Relaxed structures: Fm-3m Xe(100) on P4/mmm K2PtCl4(001)

5 cells of Xe(100) on 2 of K2PtCl4(001), with [031] along [110]; the film is strained by +1.9% and +1.9% in the plane and −2.4% along its normal. The learned potential PET-MAD placed the film on the substrate, for up to three pairs of terminations. DFT then relaxed up to 6 Å on each side of the interface, with the rest of the substrate held and the rest of the film rigid, and the same atoms of each slab alone.

The interface (Cl40K20Pt10Xe30), relaxed in r2SCAN+rVV10:
100
Lattice="6.9727 6.9727 0 -6.9727 6.9727 0 0 0 51.2" pbc="T T F"
K 0.008 3.487 6.889
K 0.008 10.46 6.889
Cl -5.333 5.339 8.633
Cl -1.644 5.336 8.617
Cl 1.64 5.339 8.633
Cl 5.329 5.336 8.617
Cl -5.332 8.604 8.628
Cl -1.644 8.599 8.607
Cl 1.641 8.604 8.628
Cl 5.329 8.599 8.607
Pt -0.002 6.97 8.65
Pt 6.971 6.97 8.65
K -3.483 6.973 10.6
K 3.49 6.973 10.6
K -0.002 3.489 10.695
K -0.003 10.462 10.695
Pt 0 0 12.68
Cl -1.636 1.636 12.68
Cl 1.636 1.636 12.68
Cl -5.336 5.336 12.68
Cl -1.636 5.336 12.68
Cl 1.636 5.336 12.68
Cl 5.336 5.336 12.68
Pt 0 6.973 12.68
Cl -1.636 8.609 12.68
Cl 1.636 8.609 12.68
K 0 3.486 14.704
K -3.486 6.973 14.704
K 3.486 6.973 14.704
K 0 10.459 14.704
Pt 0 0 16.728
Cl -1.636 1.636 16.728
Cl 1.636 1.636 16.728
Cl -5.336 5.336 16.728
Cl -1.636 5.336 16.728
Cl 1.636 5.336 16.728
Cl 5.336 5.336 16.728
Pt 0 6.973 16.728
Cl -1.636 8.609 16.728
Cl 1.636 8.609 16.728
K 0 3.486 18.753
K -3.486 6.973 18.753
K 3.486 6.973 18.753
K 0 10.459 18.753
Pt 0 0 20.777
Cl -1.636 1.636 20.777
Cl 1.636 1.636 20.777
Cl -5.336 5.336 20.777
Cl -1.636 5.336 20.777
Cl 1.636 5.336 20.777
Cl 5.336 5.336 20.777
Pt 0 6.973 20.777
Cl -1.636 8.609 20.777
Cl 1.636 8.609 20.777
K -3.491 6.97 22.767
K 3.48 6.976 22.768
K 0.015 3.486 22.871
K -0.004 10.457 22.876
Cl -1.625 1.645 24.809
Cl 1.636 1.637 24.833
Cl -1.616 5.322 24.81
Cl 1.638 5.332 24.832
Pt 0.006 6.975 24.818
Cl -1.631 8.613 24.829
Cl 1.627 8.628 24.846
Cl -1.632 12.298 24.83
Cl 1.62 12.291 24.835
Pt 0 13.942 24.819
K -3.472 6.943 26.489
K 3.498 6.989 26.496
Xe -0.079 3.311 28.607
Xe -4.283 4.297 28.916
Xe 0.873 7.47 28.961
Xe 5.878 6.125 29.066
Xe -2.88 9.312 29.139
Xe -1.569 6.069 32.049
Xe 4.161 8.872 32.048
Xe 2.624 4.854 32.074
Xe -5.602 7.607 32.08
Xe -0.038 10.313 32.154
Xe -0.073 3.361 35.156
Xe -4.257 4.756 35.156
Xe 5.505 6.151 35.156
Xe 1.322 7.545 35.156
Xe -2.862 8.94 35.156
Xe 2.716 4.756 38.143
Xe -1.467 6.15 38.143
Xe -5.651 7.545 38.143
Xe 4.111 8.94 38.143
Xe -0.073 10.334 38.143
Xe -0.095 3.375 41.195
Xe -4.279 4.77 41.195
Xe 5.483 6.164 41.195
Xe 1.299 7.559 41.195
Xe -2.884 8.954 41.195
Xe 2.709 4.749 44.311
Xe -1.475 6.144 44.311
Xe -5.659 7.538 44.311
Xe 4.103 8.933 44.311
Xe -0.08 10.328 44.311

The strained slab of Fm-3m Xe(100) alone (Xe30), relaxed in r2SCAN+rVV10:
30
Lattice="6.9727 6.9727 0 -6.9727 6.9727 0 0 0 28.8" pbc="T T F"
Xe -0.088 3.357 6.734
Xe -4.271 4.752 6.735
Xe 5.49 6.146 6.734
Xe 1.307 7.541 6.734
Xe -2.877 8.935 6.734
Xe 2.707 4.751 9.851
Xe -1.476 6.146 9.85
Xe -5.66 7.541 9.85
Xe 4.102 8.936 9.851
Xe -0.082 10.33 9.851
Xe -0.073 3.361 12.911
Xe -4.257 4.756 12.911
Xe 5.505 6.151 12.911
Xe 1.322 7.545 12.911
Xe -2.862 8.94 12.911
Xe 2.716 4.756 15.898
Xe -1.467 6.15 15.898
Xe -5.651 7.545 15.898
Xe 4.111 8.94 15.898
Xe -0.073 10.334 15.898
Xe -0.095 3.375 18.95
Xe -4.279 4.77 18.95
Xe 5.483 6.164 18.95
Xe 1.299 7.559 18.95
Xe -2.884 8.954 18.95
Xe 2.709 4.749 22.066
Xe -1.475 6.144 22.066
Xe -5.659 7.538 22.066
Xe 4.103 8.933 22.066
Xe -0.08 10.328 22.066
